Relaxed structures from a DFT study of these cases:
- a layer of atomic H on the Rh(111) surface; 10.6 H atoms/nm²
- subsurface interstitial H under the Rh(111) surface
- inward diffusion of H at the Rh(111) surface
- outward diffusion of H at the Rh(111) surface
- the transition state for diffusion of H into the Rh(111) surface

They can include metastable forms, forms that only their symmetry keeps from distorting, and reference structures, such as a clean host or a free molecule. Many lattices were held, and may come from another functional. Learned potentials proposed many of the starting structures, and made any amorphous part.

A slab (6 H and 54 Rh atoms), relaxed in rev-vdW-DF2 with the first 18 atoms held:
60
Lattice="8.0755 0 0 -4.0377 6.9936 0 0 0 24.5" pbc="T T F"
Rh 1.346 0.777 5.5
Rh 4.038 0.777 5.5
Rh 6.73 0.777 5.5
Rh 0 3.108 5.5
Rh 2.692 3.108 5.5
Rh 5.384 3.108 5.5
Rh -1.346 5.439 5.5
Rh 1.346 5.439 5.5
Rh 4.038 5.439 5.5
Rh 0 0 7.698
Rh 2.692 0 7.698
Rh 5.384 0 7.698
Rh -1.346 2.331 7.698
Rh 1.346 2.331 7.698
Rh 4.038 2.331 7.698
Rh -2.692 4.662 7.698
Rh 0 4.662 7.698
Rh 2.692 4.662 7.698
Rh 0.002 1.553 9.876
Rh 2.69 1.553 9.876
Rh 5.384 1.556 9.876
Rh -1.348 3.884 9.876
Rh 1.346 3.888 9.876
Rh 4.04 3.884 9.876
Rh -2.692 6.219 9.876
Rh 0.002 6.215 9.876
Rh 2.69 6.215 9.876
Rh 1.346 0.777 12.09
Rh 4.038 0.777 12.072
Rh 6.729 0.777 12.072
Rh 0 3.108 12.072
Rh 2.692 3.108 12.072
Rh 5.384 3.108 12.09
Rh -1.346 5.44 12.072
Rh 1.346 5.44 12.09
Rh 4.038 5.44 12.072
Rh 5.384 0.005 14.268
Rh -1.341 2.329 14.268
Rh 1.346 2.337 14.268
Rh 4.033 2.329 14.268
Rh -2.692 4.668 14.268
Rh -0.005 4.66 14.268
Rh 2.696 4.66 14.268
Rh -1.341 6.991 14.268
Rh 4.033 6.991 14.268
Rh 0.019 1.543 16.455
Rh 2.672 1.543 16.454
Rh 5.384 1.577 16.454
Rh -1.366 3.874 16.454
Rh 1.346 3.908 16.454
Rh 4.057 3.874 16.455
Rh -2.692 6.239 16.454
Rh 0.019 6.205 16.455
Rh 2.672 6.205 16.454
H 4.039 0.777 17.432
H 6.73 0.777 17.432
H 0.001 3.108 17.432
H 2.693 3.109 17.432
H -1.345 5.44 17.432
H 4.039 5.439 17.432

A slab (6 H and 54 Rh atoms), relaxed in rev-vdW-DF2 with the first 18 atoms held:
60
Lattice="8.0755 0 0 -4.0377 6.9936 0 0 0 24.5" pbc="T T F"
Rh 1.346 0.777 5.5
Rh 4.038 0.777 5.5
Rh 6.73 0.777 5.5
Rh 0 3.108 5.5
Rh 2.692 3.108 5.5
Rh 5.384 3.108 5.5
Rh -1.346 5.439 5.5
Rh 1.346 5.439 5.5
Rh 4.038 5.439 5.5
Rh 0 0 7.698
Rh 2.692 0 7.698
Rh 5.384 0 7.698
Rh -1.346 2.331 7.698
Rh 1.346 2.331 7.698
Rh 4.038 2.331 7.698
Rh -2.692 4.662 7.698
Rh 0 4.662 7.698
Rh 2.692 4.662 7.698
Rh 0 1.554 9.869
Rh 2.691 1.552 9.877
Rh 5.384 1.554 9.874
Rh -1.345 3.884 9.874
Rh 1.344 3.886 9.877
Rh 4.038 3.885 9.88
Rh -2.692 6.218 9.874
Rh -0.001 6.216 9.877
Rh 2.692 6.216 9.874
Rh 1.346 0.777 12.081
Rh 4.036 0.778 12.085
Rh 6.732 0.778 12.066
Rh 0 3.108 12.081
Rh 2.691 3.108 12.077
Rh 5.386 3.108 12.075
Rh -1.345 5.44 12.078
Rh 1.346 5.438 12.085
Rh 4.038 5.441 12.075
Rh 2.688 0.001 14.272
Rh 5.389 0.003 14.259
Rh 8.072 0.003 14.265
Rh 1.345 2.331 14.273
Rh 4.038 2.337 14.267
Rh 6.731 2.327 14.265
Rh -0.001 4.659 14.272
Rh 2.698 4.66 14.267
Rh 5.381 4.661 14.265
Rh -1.356 3.887 16.445
Rh -2.695 6.207 16.445
Rh 0.017 6.227 16.422
Rh 5.371 1.544 16.453
Rh 0.002 1.556 16.487
Rh 2.709 1.552 16.457
Rh 1.353 3.901 16.457
Rh 4.053 3.894 16.479
Rh 2.677 6.211 16.452
H 1.341 0.767 17.446
H -0.012 3.109 17.446
H -1.355 5.434 17.427
H 6.731 0.778 17.46
H 4.057 2.341 17.462
H 2.71 4.674 17.462

A slab (6 H and 54 Rh atoms), relaxed in rev-vdW-DF2 with the first 18 atoms held:
60
Lattice="8.0755 0 0 -4.0377 6.9936 0 0 0 24.5" pbc="T T F"
Rh 1.346 0.777 5.5
Rh 4.038 0.777 5.5
Rh 6.73 0.777 5.5
Rh 0 3.108 5.5
Rh 2.692 3.108 5.5
Rh 5.384 3.108 5.5
Rh -1.346 5.439 5.5
Rh 1.346 5.439 5.5
Rh 4.038 5.439 5.5
Rh 0 0 7.698
Rh 2.692 0 7.698
Rh 5.384 0 7.698
Rh -1.346 2.331 7.698
Rh 1.346 2.331 7.698
Rh 4.038 2.331 7.698
Rh -2.692 4.662 7.698
Rh 0 4.662 7.698
Rh 2.692 4.662 7.698
Rh -0.001 1.554 9.876
Rh 2.692 1.554 9.872
Rh 5.383 1.554 9.878
Rh -1.347 3.885 9.876
Rh 1.346 3.885 9.872
Rh 4.037 3.885 9.878
Rh -2.693 6.216 9.876
Rh 0 6.216 9.872
Rh 2.691 6.216 9.878
Rh 1.347 0.778 12.071
Rh 4.039 0.778 12.076
Rh 6.73 0.777 12.089
Rh 0.001 3.109 12.071
Rh 2.693 3.109 12.076
Rh 5.384 3.108 12.089
Rh -1.345 5.44 12.071
Rh 1.347 5.44 12.076
Rh 4.038 5.439 12.089
Rh 0.003 0.002 14.268
Rh -1.343 2.333 14.268
Rh 1.343 2.329 14.259
Rh 4.036 2.33 14.27
Rh -2.689 4.664 14.268
Rh -0.003 4.661 14.259
Rh 2.69 4.661 14.27
Rh -1.349 6.992 14.259
Rh 1.344 6.993 14.27
Rh 2.679 1.547 16.441
Rh 1.333 3.878 16.441
Rh -0.012 6.209 16.441
Rh 0.012 1.561 16.474
Rh 5.386 1.555 16.453
Rh -1.334 3.892 16.474
Rh 4.04 3.887 16.453
Rh -2.68 6.224 16.474
Rh 2.694 6.218 16.453
H 0.019 0.012 17.447
H 4.011 0.761 17.436
H -1.327 2.343 17.447
H 2.665 3.092 17.436
H -2.673 4.674 17.447
H 1.319 5.424 17.436

A slab (6 H and 54 Rh atoms), relaxed in rev-vdW-DF2 with the first 18 atoms held:
60
Lattice="8.0755 0 0 -4.0377 6.9936 0 0 0 24.5" pbc="T T F"
Rh 1.346 0.777 5.5
Rh 4.038 0.777 5.5
Rh 6.73 0.777 5.5
Rh 0 3.108 5.5
Rh 2.692 3.108 5.5
Rh 5.384 3.108 5.5
Rh -1.346 5.439 5.5
Rh 1.346 5.439 5.5
Rh 4.038 5.439 5.5
Rh 0 0 7.698
Rh 2.692 0 7.698
Rh 5.384 0 7.698
Rh -1.346 2.331 7.698
Rh 1.346 2.331 7.698
Rh 4.038 2.331 7.698
Rh -2.692 4.662 7.698
Rh 0 4.662 7.698
Rh 2.692 4.662 7.698
Rh 0.002 1.554 9.876
Rh 2.691 1.552 9.874
Rh 5.382 1.554 9.875
Rh -1.346 3.885 9.876
Rh 1.345 3.887 9.875
Rh 4.038 3.885 9.877
Rh -2.692 6.219 9.876
Rh 0.001 6.218 9.874
Rh 2.69 6.216 9.876
Rh 1.346 0.778 12.09
Rh 4.037 0.777 12.088
Rh 6.73 0.777 12.072
Rh 0.001 3.108 12.075
Rh 2.691 3.107 12.071
Rh 5.384 3.107 12.074
Rh -1.344 5.441 12.071
Rh 1.345 5.439 12.088
Rh 4.038 5.441 12.072
Rh -0.002 0.002 14.269
Rh 2.692 0 14.279
Rh 5.384 0.003 14.271
Rh -1.343 2.328 14.263
Rh 1.348 2.333 14.276
Rh 4.035 2.331 14.268
Rh -2.687 4.666 14.253
Rh -0.005 4.661 14.268
Rh 2.694 4.658 14.259
Rh -1.374 3.879 16.445
Rh 4.057 3.91 16.424
Rh 2.688 6.183 16.433
Rh -0.009 1.548 16.478
Rh 2.703 1.563 16.488
Rh 5.383 1.572 16.453
Rh 1.356 3.927 16.456
Rh -2.72 6.192 16.453
Rh 0.028 6.202 16.464
H 1.337 0.765 17.436
H 4.054 0.781 17.448
H 6.723 0.772 17.435
H -0.011 3.121 17.423
H 2.706 3.14 17.437
H -1.36 5.419 17.432

A slab (6 H and 54 Rh atoms), relaxed in rev-vdW-DF2 with the first 18 atoms held:
60
Lattice="8.0755 0 0 -4.0377 6.9936 0 0 0 24.5" pbc="T T F"
Rh 1.346 0.777 5.5
Rh 4.038 0.777 5.5
Rh 6.73 0.777 5.5
Rh 0 3.108 5.5
Rh 2.692 3.108 5.5
Rh 5.384 3.108 5.5
Rh -1.346 5.439 5.5
Rh 1.346 5.439 5.5
Rh 4.038 5.439 5.5
Rh 0 0 7.698
Rh 2.692 0 7.698
Rh 5.384 0 7.698
Rh -1.346 2.331 7.698
Rh 1.346 2.331 7.698
Rh 4.038 2.331 7.698
Rh -2.692 4.662 7.698
Rh 0 4.662 7.698
Rh 2.692 4.662 7.698
Rh 0 1.554 9.873
Rh 2.691 1.554 9.873
Rh 5.384 1.554 9.874
Rh -1.347 3.884 9.877
Rh 1.346 3.886 9.873
Rh 4.039 3.884 9.877
Rh -2.692 6.217 9.879
Rh 0.002 6.217 9.877
Rh 2.689 6.217 9.877
Rh 1.346 0.778 12.072
Rh 4.04 0.776 12.081
Rh 6.728 0.777 12.082
Rh 0 3.108 12.071
Rh 2.691 3.108 12.071
Rh 5.384 3.107 12.091
Rh -1.345 5.439 12.075
Rh 1.346 5.44 12.084
Rh 4.037 5.439 12.075
Rh 0 0.001 14.261
Rh 2.691 0.001 14.261
Rh 5.384 0.001 14.28
Rh -1.343 2.332 14.271
Rh 1.346 2.336 14.261
Rh 4.035 2.332 14.271
Rh -2.692 4.666 14.265
Rh -0.001 4.659 14.27
Rh 2.692 4.659 14.27
Rh 0.016 1.536 16.449
Rh 2.676 1.536 16.449
Rh -2.692 6.233 16.437
Rh 2.718 6.213 16.45
Rh 5.384 1.574 16.46
Rh -1.364 3.892 16.461
Rh 1.346 3.887 16.476
Rh 4.056 3.892 16.46
Rh -0.027 6.213 16.45
H 4.017 0.775 17.437
H 6.75 0.775 17.437
H 0.008 3.1 17.44
H 2.684 3.101 17.44
H 1.346 5.439 17.427
H -2.693 4.692 17.463

A slab (6 H and 54 Rh atoms), relaxed in rev-vdW-DF2 with the first 18 atoms held:
60
Lattice="8.0755 0 0 -4.0377 6.9936 0 0 0 24.5" pbc="T T F"
Rh 1.346 0.777 5.5
Rh 4.038 0.777 5.5
Rh 6.73 0.777 5.5
Rh 0 3.108 5.5
Rh 2.692 3.108 5.5
Rh 5.384 3.108 5.5
Rh -1.346 5.439 5.5
Rh 1.346 5.439 5.5
Rh 4.038 5.439 5.5
Rh 0 0 7.698
Rh 2.692 0 7.698
Rh 5.384 0 7.698
Rh -1.346 2.331 7.698
Rh 1.346 2.331 7.698
Rh 4.038 2.331 7.698
Rh -2.692 4.662 7.698
Rh 0 4.662 7.698
Rh 2.692 4.662 7.698
Rh 0.002 1.554 9.876
Rh 2.691 1.552 9.875
Rh 5.382 1.556 9.875
Rh -1.347 3.884 9.876
Rh 1.345 3.887 9.876
Rh 4.04 3.883 9.875
Rh -2.691 6.219 9.875
Rh 0.002 6.217 9.875
Rh 2.689 6.216 9.875
Rh 1.347 0.778 12.088
Rh 4.038 0.777 12.089
Rh 6.727 0.777 12.071
Rh 0 3.108 12.075
Rh 2.693 3.106 12.071
Rh 5.384 3.106 12.088
Rh -1.345 5.442 12.071
Rh 1.344 5.44 12.088
Rh 4.038 5.44 12.067
Rh -0.004 0.021 14.248
Rh 2.676 4.648 14.248
Rh -2.672 4.656 14.248
Rh 2.697 0.001 14.273
Rh 5.38 0.004 14.273
Rh -1.341 2.327 14.275
Rh 1.347 2.337 14.275
Rh 4.036 2.326 14.273
Rh -0.006 4.661 14.275
H 4.038 5.439 15.583
Rh 0.023 1.541 16.464
Rh 2.673 1.55 16.465
Rh 5.389 1.572 16.465
Rh -1.369 3.872 16.464
Rh 1.346 3.912 16.464
Rh 4.066 3.85 16.483
Rh 0.013 6.203 16.465
Rh 2.647 6.21 16.483
Rh -2.675 6.258 16.483
H 4.038 0.777 17.438
H 0.001 3.108 17.434
H 6.753 0.78 17.455
H 2.678 3.128 17.455
H -1.355 5.418 17.455

A slab (6 H and 54 Rh atoms), relaxed in rev-vdW-DF2 with the first 18 atoms held:
60
Lattice="8.0755 0 0 -4.0377 6.9936 0 0 0 24.5" pbc="T T F"
Rh 1.346 0.777 5.5
Rh 4.038 0.777 5.5
Rh 6.73 0.777 5.5
Rh 0 3.108 5.5
Rh 2.692 3.108 5.5
Rh 5.384 3.108 5.5
Rh -1.346 5.439 5.5
Rh 1.346 5.439 5.5
Rh 4.038 5.439 5.5
Rh 0 0 7.698
Rh 2.692 0 7.698
Rh 5.384 0 7.698
Rh -1.346 2.331 7.698
Rh 1.346 2.331 7.698
Rh 4.038 2.331 7.698
Rh -2.692 4.662 7.698
Rh 0 4.662 7.698
Rh 2.692 4.662 7.698
Rh 0.003 1.554 9.877
Rh 2.692 1.552 9.875
Rh 5.383 1.555 9.876
Rh -1.346 3.884 9.875
Rh 1.346 3.887 9.877
Rh 4.039 3.884 9.875
Rh -2.691 6.22 9.876
Rh 0.003 6.218 9.875
Rh 2.689 6.216 9.877
Rh 1.347 0.777 12.093
Rh 4.036 0.775 12.091
Rh 6.732 0.777 12.075
Rh 0 3.108 12.076
Rh 2.692 3.107 12.073
Rh 5.384 3.097 12.08
Rh -1.34 5.443 12.066
Rh 1.344 5.438 12.092
Rh 4.032 5.443 12.066
Rh -2.692 4.662 14.198
Rh 5.387 0.005 14.275
Rh 8.073 0.001 14.27
Rh -1.34 2.328 14.274
Rh 1.347 2.339 14.274
Rh 4.035 2.326 14.276
Rh -0.004 4.663 14.274
Rh 2.69 4.659 14.264
Rh -1.343 6.992 14.279
H -2.703 4.691 15.978
Rh 2.708 6.191 16.438
Rh 0.012 1.537 16.461
Rh 2.685 1.548 16.469
Rh 5.39 1.582 16.466
Rh -1.293 3.852 16.537
Rh 1.352 3.934 16.462
Rh 3.965 3.852 16.493
Rh 0.025 6.216 16.468
Rh -2.7 6.335 16.522
H 4.05 0.784 17.448
H 6.739 0.766 17.438
H 0.054 3.09 17.483
H 2.628 3.097 17.489
H -1.315 5.458 17.463

A slab (6 H and 54 Rh atoms), relaxed in rev-vdW-DF2 with the first 18 atoms held:
60
Lattice="8.0755 0 0 -4.0377 6.9936 0 0 0 24.5" pbc="T T F"
Rh 1.346 0.777 5.5
Rh 4.038 0.777 5.5
Rh 6.73 0.777 5.5
Rh 0 3.108 5.5
Rh 2.692 3.108 5.5
Rh 5.384 3.108 5.5
Rh -1.346 5.439 5.5
Rh 1.346 5.439 5.5
Rh 4.038 5.439 5.5
Rh 0 0 7.698
Rh 2.692 0 7.698
Rh 5.384 0 7.698
Rh -1.346 2.331 7.698
Rh 1.346 2.331 7.698
Rh 4.038 2.331 7.698
Rh -2.692 4.662 7.698
Rh 0 4.662 7.698
Rh 2.692 4.662 7.698
Rh 0.002 1.552 9.875
Rh 2.691 1.551 9.873
Rh 5.383 1.555 9.875
Rh -1.348 3.884 9.875
Rh 1.346 3.886 9.88
Rh 4.04 3.885 9.876
Rh -2.691 6.219 9.878
Rh 0.001 6.218 9.873
Rh 2.691 6.216 9.875
Rh 1.346 0.78 12.094
Rh 4.035 0.776 12.084
Rh 6.73 0.777 12.069
Rh 0.001 3.108 12.069
Rh 2.69 3.106 12.066
Rh 5.384 3.111 12.088
Rh -1.343 5.44 12.076
Rh 1.345 5.43 12.075
Rh 4.036 5.44 12.077
Rh 1.346 6.947 14.241
Rh 2.693 0.002 14.281
Rh 8.07 0.005 14.27
Rh 1.347 2.336 14.287
Rh -1.312 2.35 14.257
Rh 4.004 2.353 14.259
Rh -2.688 4.674 14.269
Rh -0.006 4.663 14.285
Rh 2.695 4.66 14.276
H 5.379 1.522 15.15
Rh -2.719 6.237 16.437
Rh 2.701 6.199 16.446
Rh 0.022 1.537 16.476
Rh 2.679 1.549 16.483
Rh -1.379 3.892 16.477
Rh 1.356 3.924 16.463
Rh 4.066 3.92 16.453
Rh 0.015 6.221 16.477
Rh 5.39 1.613 16.804
H 0.001 3.119 17.431
H 2.696 3.136 17.438
H -1.362 5.448 17.437
H 3.982 0.734 17.541
H 6.812 0.718 17.529

A slab (6 H and 54 Rh atoms), relaxed in rev-vdW-DF2 with the first 18 atoms held:
60
Lattice="8.0755 0 0 -4.0377 6.9936 0 0 0 24.5" pbc="T T F"
Rh 1.346 0.777 5.5
Rh 4.038 0.777 5.5
Rh 6.73 0.777 5.5
Rh 0 3.108 5.5
Rh 2.692 3.108 5.5
Rh 5.384 3.108 5.5
Rh -1.346 5.439 5.5
Rh 1.346 5.439 5.5
Rh 4.038 5.439 5.5
Rh 0 0 7.698
Rh 2.692 0 7.698
Rh 5.384 0 7.698
Rh -1.346 2.331 7.698
Rh 1.346 2.331 7.698
Rh 4.038 2.331 7.698
Rh -2.692 4.662 7.698
Rh 0 4.662 7.698
Rh 2.692 4.662 7.698
Rh 0.002 1.555 9.875
Rh 2.691 1.553 9.875
Rh 5.382 1.555 9.867
Rh -1.346 3.883 9.875
Rh 1.346 3.887 9.875
Rh 4.039 3.883 9.876
Rh -2.691 6.219 9.877
Rh 0.003 6.217 9.874
Rh 2.689 6.215 9.875
Rh 1.346 0.778 12.097
Rh 4.009 0.76 12.073
Rh 6.757 0.761 12.057
Rh 0.008 3.113 12.078
Rh 2.684 3.112 12.075
Rh 5.385 3.141 12.075
Rh -1.344 5.44 12.077
Rh 1.345 5.43 12.093
Rh 4.037 5.439 12.079
H 5.385 1.552 13.152
Rh -1.319 2.341 14.31
Rh 1.347 2.335 14.28
Rh 4.011 2.343 14.314
Rh -2.689 4.675 14.279
Rh -0.007 4.662 14.28
Rh 2.695 4.658 14.271
Rh -1.352 6.988 14.29
Rh 1.345 6.967 14.316
Rh 4.039 6.99 14.28
Rh 0.022 1.53 16.476
Rh 2.674 1.544 16.484
Rh 5.383 1.571 16.502
Rh -1.377 3.881 16.475
Rh 1.354 3.914 16.467
Rh 4.06 3.909 16.454
Rh -2.722 6.225 16.458
Rh 0.009 6.205 16.484
Rh 2.703 6.185 16.455
H 0.005 3.11 17.436
H 2.689 3.131 17.447
H 4.039 0.774 17.469
H 6.745 0.765 17.456
H -1.368 5.431 17.461

A slab (6 H and 54 Rh atoms), relaxed in rev-vdW-DF2 with the first 18 atoms held:
60
Lattice="8.0755 0 0 -4.0377 6.9936 0 0 0 24.5" pbc="T T F"
Rh 1.346 0.777 5.5
Rh 4.038 0.777 5.5
Rh 6.73 0.777 5.5
Rh 0 3.108 5.5
Rh 2.692 3.108 5.5
Rh 5.384 3.108 5.5
Rh -1.346 5.439 5.5
Rh 1.346 5.439 5.5
Rh 4.038 5.439 5.5
Rh 0 0 7.698
Rh 2.692 0 7.698
Rh 5.384 0 7.698
Rh -1.346 2.331 7.698
Rh 1.346 2.331 7.698
Rh 4.038 2.331 7.698
Rh -2.692 4.662 7.698
Rh 0 4.662 7.698
Rh 2.692 4.662 7.698
Rh 0 1.555 9.87
Rh 2.692 1.554 9.872
Rh 5.384 1.557 9.868
Rh -1.347 3.88 9.867
Rh 1.347 3.888 9.879
Rh 4.038 3.885 9.88
Rh -2.693 6.218 9.873
Rh 0.003 6.216 9.872
Rh 2.69 6.214 9.88
Rh 1.276 0.817 12.07
Rh 4.109 0.818 12.067
Rh 6.729 0.773 12.083
Rh 0.005 3.112 12.086
Rh 2.692 3.112 12.082
Rh 5.38 3.111 12.103
Rh -1.345 5.359 12.05
Rh 1.349 5.437 12.102
Rh 4.033 5.438 12.083
H -1.343 6.988 12.676
Rh 5.389 0.001 14.298
Rh 8.065 0 14.286
Rh -1.342 2.329 14.288
Rh 1.347 2.343 14.294
Rh 4.037 2.338 14.297
Rh -2.693 4.666 14.286
Rh 0 4.661 14.297
Rh 2.694 4.658 14.28
Rh 2.696 0.001 14.422
Rh 0.021 1.534 16.474
Rh 2.679 1.568 16.515
Rh 5.384 1.572 16.482
Rh -1.375 3.881 16.475
Rh 1.355 3.916 16.485
Rh 4.058 3.908 16.461
Rh -2.738 6.216 16.486
Rh 0.027 6.204 16.521
Rh 2.698 6.186 16.462
H -0.001 3.108 17.442
H 4.042 0.783 17.483
H 6.748 0.768 17.453
H 2.695 3.164 17.484
H -1.364 5.428 17.468

A slab (6 H and 54 Rh atoms), relaxed in rev-vdW-DF2 with the first 18 atoms held:
60
Lattice="8.0755 0 0 -4.0377 6.9936 0 0 0 24.5" pbc="T T F"
Rh 1.346 0.777 5.5
Rh 4.038 0.777 5.5
Rh 6.73 0.777 5.5
Rh 0 3.108 5.5
Rh 2.692 3.108 5.5
Rh 5.384 3.108 5.5
Rh -1.346 5.439 5.5
Rh 1.346 5.439 5.5
Rh 4.038 5.439 5.5
Rh 0 0 7.698
Rh 2.692 0 7.698
Rh 5.384 0 7.698
Rh -1.346 2.331 7.698
Rh 1.346 2.331 7.698
Rh 4.038 2.331 7.698
Rh -2.692 4.662 7.698
Rh 0 4.662 7.698
Rh 2.692 4.662 7.698
Rh -0.006 1.558 9.87
Rh 2.698 1.556 9.869
Rh 5.382 1.555 9.875
Rh -1.347 3.884 9.877
Rh 1.345 3.888 9.88
Rh 4.039 3.884 9.877
Rh -2.691 6.21 9.87
Rh 0.002 6.217 9.879
Rh 2.689 6.215 9.88
Rh 1.344 0.777 12.001
Rh 4.042 0.778 12.093
Rh 6.723 0.779 12.076
Rh -0.003 3.112 12.08
Rh 2.696 3.11 12.077
Rh 5.385 3.108 12.098
Rh -1.343 5.436 12.078
Rh 1.345 5.439 12.099
Rh 4.036 5.434 12.077
H 1.354 0.783 13.74
Rh 5.385 0.005 14.29
Rh 4.042 2.335 14.288
Rh 6.728 2.331 14.284
Rh 1.348 2.422 14.334
Rh -2.688 4.661 14.275
Rh -0.005 4.661 14.288
Rh 2.697 4.658 14.279
Rh -1.269 6.951 14.339
Rh 3.962 6.953 14.319
Rh 0.021 1.533 16.487
Rh 2.681 1.549 16.499
Rh 5.386 1.573 16.48
Rh -1.375 3.878 16.472
Rh 1.356 3.925 16.512
Rh 4.062 3.907 16.452
Rh -2.72 6.222 16.466
Rh 0.027 6.203 16.522
Rh 2.692 6.182 16.485
H 4.042 0.782 17.478
H 6.747 0.768 17.462
H -0.004 3.105 17.453
H 2.701 3.127 17.466
H -1.363 5.428 17.463

A slab (6 H and 54 Rh atoms), relaxed in rev-vdW-DF2 with the first 18 atoms held:
60
Lattice="8.0755 0 0 -4.0377 6.9936 0 0 0 24.5" pbc="T T F"
Rh 1.346 0.777 5.5
Rh 4.038 0.777 5.5
Rh 6.73 0.777 5.5
Rh 0 3.108 5.5
Rh 2.692 3.108 5.5
Rh 5.384 3.108 5.5
Rh -1.346 5.439 5.5
Rh 1.346 5.439 5.5
Rh 4.038 5.439 5.5
Rh 0 0 7.698
Rh 2.692 0 7.698
Rh 5.384 0 7.698
Rh -1.346 2.331 7.698
Rh 1.346 2.331 7.698
Rh 4.038 2.331 7.698
Rh -2.692 4.662 7.698
Rh 0 4.662 7.698
Rh 2.692 4.662 7.698
Rh 0.003 1.553 9.875
Rh 2.691 1.552 9.874
Rh 5.382 1.555 9.876
Rh -1.347 3.885 9.875
Rh 1.345 3.887 9.868
Rh 4.04 3.885 9.876
Rh -2.692 6.219 9.875
Rh 0.001 6.216 9.874
Rh 2.69 6.215 9.876
Rh 1.346 0.769 12.092
Rh 4.037 0.777 12.094
Rh 6.729 0.778 12.077
Rh -0.029 3.092 12.06
Rh 2.72 3.091 12.058
Rh 5.384 3.108 12.097
Rh -1.353 5.445 12.075
Rh 4.046 5.444 12.075
Rh 1.345 5.473 12.075
H 1.342 3.881 13.146
Rh 2.695 0 14.284
Rh 5.384 0.011 14.29
Rh 8.069 0.002 14.272
Rh 1.348 2.307 14.312
Rh 4.044 2.326 14.292
Rh 6.725 2.323 14.288
Rh -2.688 4.666 14.272
Rh -0.028 4.676 14.311
Rh 2.72 4.671 14.301
Rh -2.722 6.225 16.444
Rh 0.018 1.53 16.476
Rh 2.681 1.545 16.484
Rh 5.385 1.571 16.49
Rh -1.377 3.876 16.476
Rh 1.356 3.915 16.492
Rh 4.063 3.904 16.454
Rh 0.015 6.211 16.484
Rh 2.699 6.191 16.452
H 0.004 3.106 17.444
H -1.366 5.434 17.447
H 4.042 0.779 17.474
H 6.745 0.769 17.461
H 2.695 3.128 17.456

A slab (6 H and 54 Rh atoms), relaxed in rev-vdW-DF2 with the first 18 atoms held:
60
Lattice="8.0755 0 0 -4.0377 6.9936 0 0 0 24.5" pbc="T T F"
Rh 1.346 0.777 5.5
Rh 4.038 0.777 5.5
Rh 6.73 0.777 5.5
Rh 0 3.108 5.5
Rh 2.692 3.108 5.5
Rh 5.384 3.108 5.5
Rh -1.346 5.439 5.5
Rh 1.346 5.439 5.5
Rh 4.038 5.439 5.5
Rh 0 0 7.698
Rh 2.692 0 7.698
Rh 5.384 0 7.698
Rh -1.346 2.331 7.698
Rh 1.346 2.331 7.698
Rh 4.038 2.331 7.698
Rh -2.692 4.662 7.698
Rh 0 4.662 7.698
Rh 2.692 4.662 7.698
Rh 0.002 1.554 9.877
Rh 2.691 1.552 9.875
Rh 5.382 1.556 9.875
Rh -1.347 3.884 9.876
Rh 1.345 3.886 9.875
Rh 4.04 3.884 9.877
Rh -2.692 6.219 9.876
Rh 0.001 6.217 9.873
Rh 2.691 6.216 9.875
Rh 1.346 0.778 12.091
Rh 4.036 0.777 12.086
Rh 6.728 0.777 12.071
Rh 0 3.108 12.074
Rh 2.691 3.107 12.071
Rh 5.384 3.108 12.09
Rh -1.345 5.441 12.071
Rh 1.345 5.439 12.08
Rh 4.037 5.44 12.072
Rh 2.69 0.001 14.274
Rh 5.383 0.023 14.259
Rh 8.073 0.002 14.262
Rh -1.343 2.327 14.276
Rh 1.346 2.331 14.27
Rh 4.034 2.33 14.279
Rh 2.709 4.649 14.251
Rh -2.689 4.666 14.266
Rh -0.02 4.652 14.257
H 1.319 5.452 15.575
Rh 4.067 3.9 16.441
Rh -2.72 6.221 16.433
Rh 0.017 1.531 16.457
Rh 2.678 1.547 16.464
Rh 5.382 1.581 16.474
Rh -1.386 3.872 16.465
Rh 1.353 3.863 16.506
Rh -0.036 6.231 16.522
Rh 2.747 6.205 16.482
H -0.017 3.098 17.445
H 4.035 0.797 17.471
H 6.74 0.777 17.452
H 2.709 3.117 17.457
H -1.387 5.418 17.462
